Relaxed structures from a DFT study of a Si dangling bond (backed by two N and one O) near the interface of Si2N2O on Si(001)

They can include metastable forms and reference structures, such as a clean host or a free molecule. Learned potentials proposed many of the starting structures, and made any amorphous part.

A reaction's end (H9N50O25Si161, charge +1), relaxed in r2SCAN under constraints:
245
Lattice="11.5491 0 0 0 11.5491 0 -0.0578 0.2343 28.0609" pbc="T T T"
O 7.35 7.455 0.1
N 11.324 0.229 0.178
N 3.499 3.332 0.362
Si 9.49 3.908 0.727
Si 6.532 11.478 0.686
Si 1.383 0.326 0.903
Si 5.099 3.697 0.93
Si 5.888 7.624 0.871
Si 1.361 7.764 0.913
Si 9.699 0.093 0.999
Si 10.474 7.801 0.991
Si 2.074 4.018 1.152
Si 1.898 9.802 2.043
Si 5.814 1.807 2.11
Si 9.619 5.867 2.083
Si 5.962 9.636 2.104
Si 5.58 5.706 2.192
Si 9.524 2.06 2.256
Si 9.755 9.666 2.256
Si 1.67 2.08 2.419
Si 1.919 5.979 2.37
Si 7.641 5.812 3.449
Si 3.897 9.752 3.381
Si 3.807 1.915 3.489
Si 7.623 1.987 3.595
Si 11.471 5.772 3.601
Si 7.786 9.613 3.575
Si 0.092 9.742 3.619
Si 11.358 2.04 3.746
Si 3.823 5.927 3.695
Si 3.829 0.042 4.886
Si 3.832 3.879 4.871
Si 7.67 3.936 4.899
Si 7.682 7.7 4.917
Si 11.533 7.762 4.92
Si 3.866 7.894 4.918
Si 7.698 11.578 4.912
Si 11.51 0.071 5.013
Si 11.475 3.945 5.051
Si 1.926 0.069 6.294
Si 5.757 0.059 6.256
Si 1.927 3.893 6.272
Si 5.742 3.936 6.25
Si 9.54 3.934 6.338
Si 9.604 7.747 6.299
Si 1.924 7.783 6.273
Si 5.768 7.8 6.302
Si 9.578 11.593 6.335
Si 5.762 2.008 7.608
Si 1.94 5.825 7.612
Si 5.736 5.84 7.638
Si 1.923 1.995 7.65
Si 9.581 1.993 7.666
Si 9.587 5.838 7.691
Si 1.899 9.697 7.655
Si 5.763 9.723 7.664
Si 9.577 9.674 7.685
Si -0.018 2 8.994
Si 3.848 2.022 8.991
Si 7.657 2.006 9.013
Si 0.012 5.8 8.981
Si 3.824 5.817 9.013
Si 7.651 5.833 9.027
Si -0.019 9.69 9.018
Si 3.83 9.714 9.019
Si 7.659 9.72 9.054
Si 0.007 7.722 10.319
Si 3.827 7.754 10.33
Si -0.015 0.093 10.36
Si 3.839 0.126 10.363
Si 7.662 0.119 10.406
Si -0.002 3.899 10.395
Si 3.82 3.904 10.414
Si 7.664 3.902 10.411
Si 7.646 7.764 10.358
Si 9.617 7.729 11.634
Si 9.617 0.106 11.723
Si 1.916 0.164 11.718
Si 5.723 7.726 11.707
Si 1.919 7.759 11.691
Si 5.73 0.128 11.77
Si 1.897 3.899 11.812
Si 5.737 3.882 11.788
Si 9.615 3.894 11.759
Si 1.912 9.743 12.949
Si 9.631 9.656 12.943
Si 5.699 9.677 12.985
Si 5.75 5.816 13.112
Si 1.923 5.873 13.112
Si 9.58 5.86 13.055
Si 9.663 1.983 13.172
Si 1.892 1.998 13.256
Si 5.724 2.012 13.25
Si 7.673 9.541 14.2
Si 3.777 9.701 14.337
Si 0.007 9.826 14.273
Si 11.495 5.992 14.389
Si 7.739 1.939 14.519
Si 3.853 5.808 14.503
Si 7.681 5.779 14.464
Si -0.028 2.041 14.686
Si 3.792 1.989 14.7
Si 7.668 11.37 15.586
Si 7.605 7.749 15.73
Si 3.782 7.807 15.72
Si -0.012 8 15.662
Si 0.006 4.189 15.849
Si 7.829 3.888 15.894
Si 3.802 11.45 15.905
Si 11.451 11.496 15.933
Si 3.801 4.008 16.074
Si 9.565 8.221 16.901
Si 5.853 10.69 16.88
Si 1.86 7.877 17.078
Si 5.657 8.181 17.057
Si 9.381 11.107 17.146
Si 5.892 3.681 17.194
Si 9.741 4.422 17.318
Si 1.803 4.655 17.323
Si 1.836 11.117 17.255
O 9.314 1.001 17.999
N 1.693 6.313 18.031
N 1.912 9.458 17.982
N 9.109 9.592 18.053
N 6.075 2.195 18.259
H 10.068 3.355 18.295
O 5.33 7.288 18.448
O 1.504 3.526 18.503
Si 9.774 6.586 18.458
N 1.945 0.679 18.606
N 6.304 4.702 18.61
Si 6.147 0.489 18.707
N 8.264 7.158 19.094
Si 1.748 2.223 19.414
Si 5.505 5.989 19.416
Si 8.85 1.445 19.459
Si 6.611 3.272 19.476
Si 8.307 8.854 19.473
N 11.021 7.048 19.649
N 4.859 11.214 19.604
Si 3.32 0.351 19.715
Si 1.118 6.562 19.68
Si 1.659 9.461 19.682
N 7.494 0.494 19.877
H 7.922 6.686 19.924
O 6.826 9.396 19.945
N 3.389 2.063 19.982
N 8.223 3.034 19.956
N 4.116 5.149 20.004
O 0.081 9.664 20.033
N 2.108 7.917 20.343
O 10.091 1.224 20.481
N 2.521 10.636 20.607
Si 4.125 3.43 20.678
Si 10.851 8.407 20.721
Si 5.502 10.004 20.74
N 1.344 5.322 20.788
O 6.292 6.449 20.845
N 0.81 2.513 20.942
O 5.74 3.172 20.865
N 9.231 8.799 20.944
Si 3.002 5.491 21.245
N 4.731 8.578 21.428
Si 7.471 0.306 21.587
Si 10.883 2.072 21.621
Si 8.494 3.079 21.614
O 10.01 3.517 21.833
Si 1.357 3.92 21.798
Si 3.071 8.136 21.813
N 3.069 3.896 21.888
H 7.302 4.432 21.906
N 6.011 11.123 21.994
Si 5.91 7.45 22.111
O -0.023 8.197 22.189
Si 2.411 10.787 22.279
N 8.714 10.99 22.334
H 7.869 4.67 22.402
N 7.994 1.766 22.523
N 3.053 6.591 22.527
Si 8.689 9.294 22.485
O 3.598 0.201 22.711
N 7.181 8.457 22.762
O 1.061 11.437 22.837
N 2.594 9.271 22.989
Si 5.114 0.322 23.226
N 10.743 1.43 23.228
Si 9.141 0.696 23.437
N 5.161 2.039 23.383
N 0.8 4.259 23.436
N 5.385 6.362 23.456
H 6.049 2.491 23.556
Si 11.099 8.074 23.749
H 6.824 8.753 23.672
O 7.941 5.978 23.839
Si 0.819 1.083 23.91
N 10.521 6.495 23.931
N 9.734 9.132 23.916
N 2.192 2.13 23.965
Si 3.769 5.973 23.999
Si 3.864 2.604 24.316
Si 11.32 5.105 24.428
N 3.488 4.316 24.452
Si 6.514 5.948 24.619
Si 2.191 9.363 24.648
Si 1.881 3.685 24.689
Si 9.209 5.924 24.822
N 0.878 8.213 24.845
N 5.395 11.351 24.817
H 1.77 10.698 24.944
N 8.51 11.559 24.912
N 9.876 4.341 25.011
H 5.235 10.398 25.116
O 6.535 4.448 25.226
Si 9.206 10.029 25.293
N 3.214 6.795 25.409
O 0.561 0.712 25.463
O 6.444 7.115 25.75
O 3.448 9.307 25.743
N 0.681 5.525 25.867
Si 1.516 6.983 25.88
N 4.121 2.069 25.977
Si 5.404 0.959 26.084
N 6.852 1.943 26.141
O 8.075 9.185 26.111
O 8.902 6.675 26.222
N 9.786 1.732 26.318
N 1.624 3.232 26.346
O 10.412 10.489 26.286
Si 8.249 0.977 26.387
Si 9.758 3.427 26.45
Si 10.974 0.476 26.56
Si 6.866 3.608 26.611
Si 7.697 7.701 26.609
Si 3.549 7.954 26.658
Si 2.936 2.428 27.159
Si 0.794 4.417 27.271
N 8.364 3.877 27.362
N 1.989 7.67 27.394
O 5.442 11.64 27.465
O 5.773 4.235 27.58
H 10.012 8.174 27.638
N 10.78 3.987 27.693
O 4.728 8.027 27.721
O 2.404 1.005 27.792
N 8.136 0.283 28.011

A reaction's end (H9N50O25Si161, charge +1), relaxed in r2SCAN:
245
Lattice="11.5491 0 0 0 11.5491 0 -0.0578 0.2343 28.0609" pbc="T T T"
O 7.37 7.43 0.111
N 11.317 0.234 0.176
N 3.499 3.339 0.353
Si 9.485 3.907 0.699
Si 6.529 11.478 0.684
Si 1.378 0.334 0.901
Si 5.103 3.698 0.916
Si 5.905 7.618 0.872
Si 1.371 7.776 0.921
Si 9.694 0.093 1.001
Si 10.482 7.803 0.989
Si 2.076 4.02 1.154
Si 1.899 9.813 2.047
Si 5.812 1.81 2.104
Si 9.622 5.864 2.07
Si 5.968 9.634 2.102
Si 9.52 2.066 2.245
Si 5.582 5.703 2.188
Si 9.756 9.665 2.255
Si 1.67 2.083 2.42
Si 1.922 5.982 2.37
Si 7.645 5.81 3.443
Si 3.902 9.754 3.38
Si 3.808 1.916 3.487
Si 7.621 1.991 3.59
Si 11.47 5.772 3.596
Si 7.788 9.614 3.575
Si 0.091 9.747 3.62
Si 11.353 2.045 3.742
Si 3.826 5.925 3.694
Si 3.831 0.043 4.884
Si 3.832 3.879 4.872
Si 7.669 3.937 4.897
Si 7.682 7.698 4.913
Si 11.531 7.763 4.916
Si 3.866 7.894 4.916
Si 7.699 11.581 4.909
Si 11.508 0.077 5.011
Si 11.473 3.948 5.05
Si 1.925 0.072 6.291
Si 5.758 0.061 6.256
Si 1.926 3.894 6.272
Si 5.742 3.937 6.25
Si 9.539 3.936 6.338
Si 9.603 7.747 6.298
Si 1.923 7.783 6.27
Si 5.769 7.8 6.3
Si 9.576 11.596 6.335
Si 5.761 2.009 7.609
Si 1.939 5.827 7.612
Si 5.734 5.841 7.638
Si 1.922 1.996 7.65
Si 9.579 1.996 7.666
Si 9.585 5.84 7.691
Si 1.897 9.698 7.652
Si 5.762 9.723 7.662
Si 9.575 9.675 7.683
Si 3.847 2.023 8.992
Si 7.656 2.007 9.014
Si 11.529 2 8.994
Si 0.01 5.801 8.982
Si 3.822 5.819 9.015
Si 7.648 5.835 9.028
Si 3.828 9.715 9.017
Si 11.529 9.691 9.017
Si 7.657 9.721 9.053
Si 0.005 7.723 10.32
Si 3.824 7.757 10.332
Si -0.018 0.093 10.361
Si 3.837 0.126 10.363
Si 7.659 0.119 10.406
Si -0.005 3.899 10.396
Si 3.817 3.905 10.415
Si 7.661 3.903 10.412
Si 7.643 7.765 10.359
Si 9.613 7.731 11.634
Si 9.614 0.106 11.724
Si 1.913 0.164 11.72
Si 5.72 7.729 11.71
Si 1.916 7.76 11.694
Si 5.727 0.128 11.771
Si 1.894 3.899 11.813
Si 5.734 3.883 11.79
Si 9.612 3.894 11.76
Si 9.624 9.657 12.946
Si 1.906 9.745 12.953
Si 5.697 9.68 12.99
Si 5.745 5.817 13.113
Si 1.92 5.872 13.114
Si 9.576 5.861 13.054
Si 9.657 1.982 13.173
Si 1.889 1.997 13.258
Si 5.721 2.012 13.252
Si 7.671 9.549 14.21
Si 3.772 9.7 14.339
Si -0.001 9.827 14.277
Si 11.49 5.991 14.388
Si 7.735 1.94 14.523
Si 3.85 5.803 14.508
Si 7.678 5.784 14.463
Si 3.789 1.987 14.704
Si 11.516 2.039 14.686
Si 7.662 11.376 15.601
Si 3.778 7.805 15.719
Si 7.601 7.752 15.734
Si -0.02 7.998 15.664
Si 0.001 4.186 15.847
Si 7.825 3.894 15.89
Si 3.795 11.448 15.909
Si 11.435 11.496 15.938
Si 3.805 4.003 16.084
Si 9.56 8.224 16.907
Si 5.844 10.691 16.891
Si 1.855 7.871 17.075
Si 5.651 8.177 17.059
Si 5.902 3.679 17.207
Si 1.822 11.11 17.248
Si 9.369 11.12 17.172
Si 9.736 4.421 17.316
Si 1.797 4.651 17.32
O 9.307 1.007 18.033
N 1.69 6.307 18.03
N 1.903 9.451 17.979
N 9.103 9.591 18.062
N 6.109 2.196 18.26
H 10.052 3.355 18.294
O 5.32 7.275 18.44
O 1.483 3.525 18.504
Si 9.769 6.582 18.458
N 1.925 0.671 18.602
N 6.317 4.7 18.619
Si 6.148 0.491 18.719
N 8.259 7.149 19.093
Si 1.728 2.215 19.401
Si 5.511 5.983 19.422
Si 8.831 1.458 19.494
Si 6.643 3.275 19.488
Si 8.299 8.843 19.477
N 4.85 11.217 19.61
Si 3.307 0.345 19.709
Si 1.116 6.556 19.678
N 11.018 7.035 19.654
Si 1.648 9.453 19.677
N 7.486 0.486 19.891
H 7.922 6.67 19.923
O 6.818 9.39 19.94
N 3.361 2.055 19.978
N 8.246 3.029 20.015
N 4.12 5.134 20.006
O 0.07 9.655 20.028
N 2.102 7.911 20.341
O 10.085 1.189 20.492
N 2.506 10.632 20.599
Si 4.123 3.414 20.668
Si 10.845 8.396 20.722
Si 5.497 9.996 20.74
O 5.723 3.115 20.841
N 1.344 5.315 20.789
O 6.281 6.463 20.837
N 0.768 2.521 20.943
N 9.224 8.773 20.95
Si 3.007 5.479 21.245
N 4.724 8.573 21.427
Si 7.471 0.288 21.598
Si 10.887 1.971 21.629
Si 8.245 3.196 21.722
Si 1.357 3.916 21.795
Si 3.07 8.127 21.807
N 3.063 3.879 21.883
O 9.943 3.485 21.977
N 6.007 11.105 21.998
Si 5.906 7.441 22.11
H 7.599 4.402 22.208
O -0.019 8.207 22.191
Si 2.409 10.78 22.27
N 8.714 10.957 22.337
N 7.985 1.721 22.534
N 3.047 6.582 22.527
Si 8.683 9.268 22.49
O 3.593 0.196 22.704
N 7.166 8.46 22.761
O 1.053 11.433 22.825
H 10.071 3.658 22.945
N 2.591 9.265 22.982
Si 5.11 0.315 23.22
N 10.734 1.413 23.251
Si 9.103 0.667 23.441
N 5.158 2.032 23.377
N 0.786 4.259 23.443
H 6.046 2.494 23.521
N 5.379 6.372 23.464
H 6.785 8.795 23.647
O 7.95 6.024 23.843
Si 11.111 8.091 23.752
Si 0.826 1.06 23.923
N 10.544 6.508 23.934
N 9.732 9.12 23.925
N 2.191 2.115 23.96
Si 3.771 5.974 24.002
Si 3.873 2.602 24.311
N 3.48 4.31 24.442
Si 11.362 5.151 24.466
Si 6.527 5.94 24.603
Si 2.215 9.367 24.642
Si 1.884 3.662 24.674
Si 9.215 5.935 24.8
N 5.381 11.347 24.813
N 0.888 8.235 24.854
H 1.823 10.716 24.928
N 8.492 11.531 24.922
N 9.898 4.327 24.952
H 5.218 10.395 25.114
O 6.542 4.431 25.196
Si 9.198 10.008 25.304
N 3.214 6.791 25.418
O 0.568 0.696 25.475
O 3.474 9.302 25.73
O 6.451 7.071 25.775
N 0.669 5.567 25.911
Si 1.524 7.011 25.9
N 4.118 2.07 25.973
Si 5.399 0.954 26.08
N 6.847 1.934 26.135
O 8.077 9.153 26.122
O 8.929 6.65 26.227
N 9.782 1.722 26.293
N 1.62 3.246 26.335
O 10.408 10.479 26.29
Si 8.241 0.966 26.383
Si 9.76 3.417 26.418
Si 10.967 0.466 26.56
Si 6.863 3.603 26.586
Si 7.709 7.663 26.616
Si 3.57 7.956 26.658
Si 2.933 2.437 27.153
N 8.367 3.878 27.324
Si 0.794 4.421 27.276
N 2.01 7.698 27.404
O 5.438 11.637 27.464
O 5.779 4.229 27.565
H 10.025 8.175 27.635
N 10.775 3.98 27.665
O 4.751 8.034 27.717
O 2.394 1.017 27.786
N 8.135 0.284 28.011

A reaction's end (H9N50O25Si161, charge +1), relaxed in r2SCAN:
245
Lattice="11.5491 0 0 0 11.5491 0 -0.0578 0.2343 28.0609" pbc="T T T"
O 7.361 7.491 0.122
N 11.327 0.225 0.168
N 3.502 3.327 0.352
Si 9.5 3.892 0.729
Si 6.536 11.475 0.68
Si 1.386 0.322 0.896
Si 5.105 3.698 0.905
Si 5.887 7.633 0.883
Si 1.365 7.759 0.917
Si 9.703 0.083 0.991
Si 10.479 7.795 0.994
Si 2.077 4.011 1.144
Si 1.9 9.8 2.042
Si 5.822 1.811 2.096
Si 9.626 5.856 2.08
Si 5.96 9.643 2.11
Si 5.59 5.7 2.182
Si 9.531 2.047 2.256
Si 9.759 9.661 2.255
Si 1.676 2.074 2.413
Si 1.924 5.97 2.367
Si 7.647 5.804 3.445
Si 3.897 9.751 3.383
Si 3.815 1.911 3.48
Si 7.626 1.982 3.59
Si 11.476 5.765 3.6
Si 7.789 9.609 3.574
Si 0.095 9.738 3.619
Si 11.365 2.031 3.745
Si 3.831 5.918 3.688
Si 3.832 0.041 4.884
Si 3.837 3.872 4.867
Si 7.673 3.929 4.896
Si 7.685 7.693 4.913
Si 11.537 7.756 4.918
Si 3.87 7.886 4.914
Si 7.7 11.574 4.911
Si 11.515 0.066 5.014
Si 11.478 3.937 5.05
Si 5.746 3.928 6.249
Si 1.93 0.065 6.295
Si 5.76 0.053 6.256
Si 1.932 3.885 6.269
Si 9.544 3.927 6.337
Si 9.607 7.739 6.297
Si 1.928 7.775 6.271
Si 5.771 7.793 6.299
Si 9.581 11.588 6.334
Si 5.764 2.001 7.608
Si 1.943 5.817 7.61
Si 5.738 5.833 7.636
Si 1.925 1.989 7.651
Si 9.584 1.987 7.665
Si 9.59 5.831 7.689
Si 1.904 9.69 7.652
Si 5.765 9.715 7.662
Si 9.579 9.667 7.682
Si -0.016 1.992 8.995
Si 3.85 2.014 8.993
Si 7.66 1.998 9.012
Si 0.014 5.792 8.98
Si 3.826 5.809 9.013
Si 7.652 5.825 9.026
Si -0.015 9.682 9.016
Si 3.833 9.706 9.018
Si 7.661 9.712 9.052
Si 0.009 7.714 10.318
Si 3.828 7.746 10.33
Si 3.84 0.117 10.364
Si 7.664 0.11 10.405
Si -0.001 3.891 10.396
Si 3.821 3.896 10.416
Si 7.665 3.893 10.41
Si 7.647 7.756 10.356
Si -0.014 11.634 10.36
Si 9.617 7.72 11.632
Si 9.618 0.097 11.723
Si 1.916 0.155 11.72
Si 5.724 7.716 11.706
Si 1.92 7.751 11.692
Si 5.732 0.119 11.769
Si 1.897 3.89 11.813
Si 5.739 3.873 11.789
Si 9.616 3.885 11.76
Si 9.629 9.646 12.943
Si 1.908 9.734 12.953
Si 5.699 9.668 12.984
Si 5.752 5.806 13.112
Si 1.925 5.864 13.112
Si 9.579 5.852 13.054
Si 9.661 1.972 13.174
Si 1.893 1.988 13.258
Si 5.726 2.001 13.252
Si 7.671 9.533 14.201
Si 3.777 9.692 14.336
Si 0.001 9.817 14.278
Si 11.495 5.982 14.386
Si 7.74 1.929 14.524
Si 3.856 5.793 14.504
Si 7.683 5.768 14.466
Si -0.029 2.03 14.687
Si 3.795 1.979 14.702
Si 7.666 11.357 15.591
Si 7.602 7.74 15.73
Si 3.783 7.796 15.715
Si -0.019 7.987 15.664
Si 0.006 4.178 15.844
Si 7.83 3.879 15.898
Si 3.799 11.44 15.906
Si 11.438 11.486 15.94
Si 3.812 3.995 16.08
Si 9.558 8.209 16.908
Si 5.85 10.687 16.888
Si 1.86 7.859 17.07
Si 5.654 8.173 17.057
Si 5.904 3.67 17.213
Si 1.828 11.103 17.248
Si 9.367 11.11 17.169
Si 9.745 4.401 17.318
Si 1.806 4.633 17.315
O 9.28 0.998 18.009
N 1.702 6.294 18.023
N 1.912 9.441 17.974
N 9.1 9.578 18.068
N 6.091 2.196 18.261
H 10.082 3.339 18.292
O 1.496 3.509 18.496
Si 9.771 6.562 18.455
O 5.331 7.282 18.452
N 1.929 0.655 18.604
N 6.316 4.695 18.62
Si 6.161 0.502 18.709
N 8.27 7.135 19.117
Si 1.726 2.204 19.414
Si 5.502 5.97 19.409
Si 8.851 1.463 19.486
Si 6.644 3.266 19.501
Si 8.309 8.831 19.478
N 11.031 7.024 19.637
N 4.863 11.223 19.609
Si 3.31 0.343 19.704
Si 1.128 6.537 19.667
Si 1.663 9.447 19.671
N 7.491 0.482 19.883
H 7.946 6.652 19.948
N 3.372 2.047 19.964
N 8.241 3.019 19.976
N 4.112 5.133 19.995
O 6.84 9.366 20.005
O 0.086 9.642 20.033
N 2.115 7.903 20.336
O 10.119 1.169 20.453
N 2.529 10.616 20.599
Si 4.12 3.405 20.661
Si 10.877 8.369 20.71
Si 5.497 10.022 20.719
O 5.714 3.119 20.843
N 1.343 5.313 20.793
N 0.809 2.487 20.938
O 6.262 6.459 20.85
N 9.252 8.761 20.953
Si 3.003 5.465 21.24
N 4.735 8.598 21.452
Si 7.492 0.35 21.591
Si 10.848 2.071 21.591
Si 8.43 3.272 21.688
O 10.042 3.496 21.795
Si 1.345 3.896 21.788
Si 3.06 8.129 21.808
N 3.063 3.873 21.877
N 6.05 11.079 22.023
H 7.697 4.446 22.143
Si 5.821 7.393 22.106
O -0.007 8.175 22.186
Si 2.413 10.775 22.271
N 8.737 11.006 22.324
N 8.026 1.777 22.502
N 3.088 6.58 22.513
Si 8.825 9.357 22.465
O 3.616 11.724 22.691
O 1.069 11.421 22.838
N 7.125 8.571 22.858
N 2.588 9.258 22.988
H 6.571 9.443 22.956
Si 5.121 0.317 23.226
N 10.753 1.428 23.218
Si 9.14 0.743 23.426
N 5.169 2.025 23.375
H 6.053 2.512 23.435
N 0.808 4.255 23.44
N 5.388 6.376 23.491
Si 11.129 8.05 23.749
H 7.259 8.239 23.812
Si 0.813 1.081 23.893
O 7.939 6.171 23.875
N 10.531 6.491 23.943
N 9.762 9.12 23.911
N 2.202 2.116 23.955
Si 3.766 5.96 24.008
Si 3.874 2.592 24.303
N 3.5 4.303 24.443
Si 11.312 5.087 24.43
Si 6.53 5.948 24.643
Si 2.201 9.356 24.649
Si 1.889 3.667 24.675
Si 9.209 5.943 24.834
N 0.893 8.204 24.849
N 5.388 11.335 24.816
N 8.513 11.551 24.896
N 9.851 4.347 25.008
H 1.785 10.692 24.953
H 5.161 10.398 25.129
O 6.613 4.442 25.206
Si 9.213 10.033 25.287
N 3.212 6.775 25.418
O 0.566 0.705 25.451
O 3.467 9.285 25.732
O 6.433 7.092 25.803
N 0.664 5.524 25.877
Si 1.515 6.969 25.89
N 4.124 2.061 25.967
Si 5.408 0.953 26.078
N 6.855 1.932 26.136
O 8.082 9.151 26.066
N 9.787 1.727 26.304
N 1.63 3.23 26.335
O 8.912 6.656 26.264
O 10.417 10.483 26.279
Si 8.252 0.965 26.376
Si 9.751 3.422 26.446
Si 10.98 0.476 26.549
Si 6.879 3.595 26.604
Si 7.706 7.686 26.635
Si 3.554 7.939 26.662
Si 2.94 2.423 27.149
Si 0.794 4.407 27.265
N 8.364 3.858 27.374
N 1.992 7.668 27.396
O 5.762 4.23 27.54
O 5.444 11.633 27.46
H 10.019 8.182 27.642
N 10.782 3.969 27.687
O 4.725 8.025 27.732
O 2.405 1.001 27.783
N 8.141 0.27 28.001

A reaction's end (H9N50O25Si161, charge +1), relaxed in r2SCAN:
245
Lattice="11.5491 0 0 0 11.5491 0 -0.0578 0.2343 28.0609" pbc="T T T"
O 7.357 7.464 0.104
N 11.326 0.231 0.174
N 3.502 3.325 0.365
Si 9.488 3.913 0.723
Si 6.534 11.48 0.683
Si 1.384 0.321 0.903
Si 5.104 3.698 0.923
Si 5.891 7.631 0.868
Si 1.361 7.76 0.915
Si 9.7 0.095 0.996
Si 10.475 7.804 0.993
Si 2.078 4.015 1.154
Si 1.898 9.799 2.044
Si 5.817 1.81 2.106
Si 9.618 5.869 2.082
Si 5.964 9.64 2.104
Si 5.581 5.709 2.184
Si 9.525 2.062 2.252
Si 9.757 9.669 2.255
Si 1.672 2.076 2.418
Si 1.92 5.976 2.371
Si 7.64 5.814 3.446
Si 3.899 9.754 3.38
Si 3.81 1.915 3.486
Si 7.625 1.989 3.593
Si 11.47 5.772 3.6
Si 7.787 9.616 3.574
Si 0.092 9.743 3.619
Si 11.358 2.04 3.745
Si 3.826 5.926 3.692
Si 3.83 0.043 4.884
Si 3.834 3.879 4.869
Si 7.67 3.937 4.896
Si 7.682 7.701 4.914
Si 11.532 7.762 4.919
Si 3.867 7.894 4.916
Si 7.699 11.58 4.911
Si 11.511 0.072 5.013
Si 11.475 3.945 5.05
Si 5.743 3.936 6.249
Si 1.927 0.071 6.293
Si 5.758 0.06 6.255
Si 1.929 3.893 6.27
Si 9.54 3.935 6.337
Si 9.603 7.747 6.298
Si 1.925 7.783 6.271
Si 5.769 7.801 6.3
Si 9.578 11.594 6.335
Si 1.923 1.995 7.65
Si 5.762 2.008 7.607
Si 1.94 5.825 7.61
Si 5.736 5.84 7.637
Si 9.581 1.994 7.665
Si 9.587 5.838 7.689
Si 1.9 9.698 7.653
Si 5.763 9.723 7.662
Si 9.576 9.674 7.683
Si -0.019 2 8.993
Si 3.848 2.022 8.991
Si 7.657 2.005 9.012
Si 0.012 5.8 8.979
Si 3.824 5.817 9.012
Si 7.65 5.833 9.026
Si -0.018 9.69 9.016
Si 3.83 9.714 9.017
Si 7.659 9.72 9.053
Si 0.007 7.722 10.318
Si 3.827 7.755 10.329
Si -0.016 0.093 10.359
Si 3.839 0.126 10.363
Si 7.662 0.118 10.405
Si -0.003 3.899 10.393
Si 3.82 3.904 10.414
Si 7.664 3.901 10.41
Si 7.645 7.764 10.356
Si 9.616 7.73 11.632
Si 9.617 0.105 11.723
Si 1.915 0.164 11.717
Si 5.722 7.726 11.705
Si 1.919 7.76 11.69
Si 5.729 0.126 11.77
Si 1.896 3.899 11.81
Si 5.737 3.882 11.788
Si 9.615 3.893 11.758
Si 1.909 9.744 12.949
Si 9.628 9.656 12.944
Si 5.699 9.676 12.985
Si 5.75 5.816 13.111
Si 1.923 5.873 13.11
Si 9.578 5.861 13.051
Si 5.723 2.011 13.249
Si 9.661 1.981 13.171
Si 1.892 1.997 13.254
Si 7.672 9.542 14.203
Si 3.775 9.698 14.335
Si 0.004 9.827 14.275
Si 11.493 5.994 14.384
Si 7.737 1.937 14.518
Si 3.853 5.805 14.501
Si 7.683 5.782 14.463
Si -0.029 2.039 14.684
Si 3.791 1.986 14.7
Si 7.662 11.37 15.59
Si 7.606 7.75 15.734
Si 3.782 7.804 15.717
Si -0.013 8 15.663
Si 0.005 4.189 15.841
Si 7.825 3.889 15.889
Si 3.801 11.446 15.903
Si 11.444 11.496 15.937
Si 3.804 4.006 16.074
Si 9.566 8.232 16.905
Si 5.848 10.689 16.887
Si 1.861 7.87 17.078
Si 5.655 8.179 17.057
Si 5.896 3.682 17.198
Si 1.834 11.106 17.247
Si 9.371 11.122 17.157
Si 9.74 4.424 17.309
Si 1.802 4.654 17.313
O 9.292 1.019 17.999
N 1.689 6.305 18.034
N 1.914 9.449 17.981
N 9.106 9.599 18.058
N 6.095 2.198 18.251
H 10.075 3.369 18.298
O 5.321 7.281 18.439
O 1.492 3.522 18.492
Si 9.769 6.587 18.453
N 1.945 0.671 18.597
N 6.311 4.705 18.609
Si 6.15 0.493 18.713
N 8.26 7.159 19.088
Si 1.755 2.216 19.389
Si 5.508 5.988 19.418
Si 8.839 1.459 19.471
Si 6.638 3.277 19.473
Si 8.304 8.854 19.475
N 4.859 11.215 19.61
Si 3.317 0.342 19.711
Si 1.122 6.541 19.687
N 11.011 7.002 19.675
Si 1.657 9.446 19.679
N 7.494 0.493 19.879
H 7.91 6.684 19.915
O 6.824 9.397 19.944
N 3.384 2.058 19.971
N 8.243 3.033 19.982
N 4.12 5.136 20.002
O 0.075 9.633 20.018
N 2.106 7.902 20.344
O 10.113 1.174 20.443
N 2.509 10.631 20.602
Si 4.141 3.417 20.667
Si 10.846 8.385 20.725
Si 5.507 10.008 20.749
O 5.742 3.128 20.841
N 1.346 5.29 20.796
O 6.278 6.473 20.833
N 0.808 2.507 20.928
N 9.229 8.784 20.946
H 10.243 4.178 21.082
Si 3.013 5.478 21.25
N 4.726 8.588 21.438
Si 7.488 0.31 21.589
Si 10.912 1.963 21.585
Si 8.28 3.22 21.694
O 10.018 3.519 21.763
Si 1.395 3.884 21.819
Si 3.071 8.132 21.814
N 3.096 3.88 21.894
N 6.022 11.132 21.996
Si 5.91 7.451 22.111
H 7.683 4.454 22.173
O -0.021 8.19 22.191
Si 2.409 10.786 22.276
N 8.726 10.978 22.332
N 8.031 1.756 22.508
N 3.051 6.584 22.526
Si 8.688 9.285 22.487
O 3.601 0.194 22.708
N 7.171 8.474 22.755
O 1.06 11.463 22.818
N 2.576 9.268 22.986
Si 5.119 0.329 23.223
N 10.738 1.456 23.212
Si 9.129 0.697 23.429
N 5.158 2.045 23.383
N 0.798 4.247 23.433
H 6.043 2.513 23.529
N 5.383 6.38 23.463
H 6.803 8.788 23.654
Si 11.099 8.069 23.752
Si 0.826 1.099 23.908
O 7.946 6.041 23.856
N 10.53 6.489 23.928
N 9.736 9.124 23.918
N 2.193 2.144 23.964
Si 3.777 5.983 24.003
Si 3.866 2.616 24.317
Si 11.321 5.099 24.427
N 3.485 4.326 24.461
Si 6.526 5.955 24.613
Si 2.182 9.363 24.647
Si 1.88 3.7 24.709
Si 9.207 5.934 24.821
N 5.395 11.354 24.813
N 0.875 8.209 24.851
H 1.75 10.7 24.924
N 8.514 11.558 24.909
N 9.875 4.343 25.005
H 5.236 10.401 25.113
O 6.546 4.449 25.214
Si 9.205 10.025 25.292
N 3.219 6.808 25.408
O 0.549 0.717 25.451
O 3.431 9.321 25.748
O 6.441 7.098 25.774
N 0.711 5.503 25.851
Si 1.524 6.978 25.879
N 4.12 2.07 25.975
Si 5.407 0.962 26.08
N 6.853 1.945 26.138
O 8.072 9.181 26.107
O 8.921 6.679 26.234
N 9.786 1.736 26.315
O 10.412 10.489 26.285
Si 8.249 0.979 26.383
N 1.623 3.216 26.357
Si 9.755 3.432 26.446
Si 10.97 0.478 26.557
Si 6.866 3.614 26.599
Si 7.701 7.694 26.611
Si 3.548 7.964 26.659
Si 2.941 2.419 27.164
Si 0.798 4.408 27.276
N 8.361 3.881 27.358
N 1.99 7.664 27.396
O 5.445 11.642 27.461
O 5.77 4.234 27.569
H 10.016 8.182 27.64
N 10.777 3.996 27.688
O 4.727 8.048 27.722
O 2.411 0.993 27.794
N 8.138 0.285 28.008
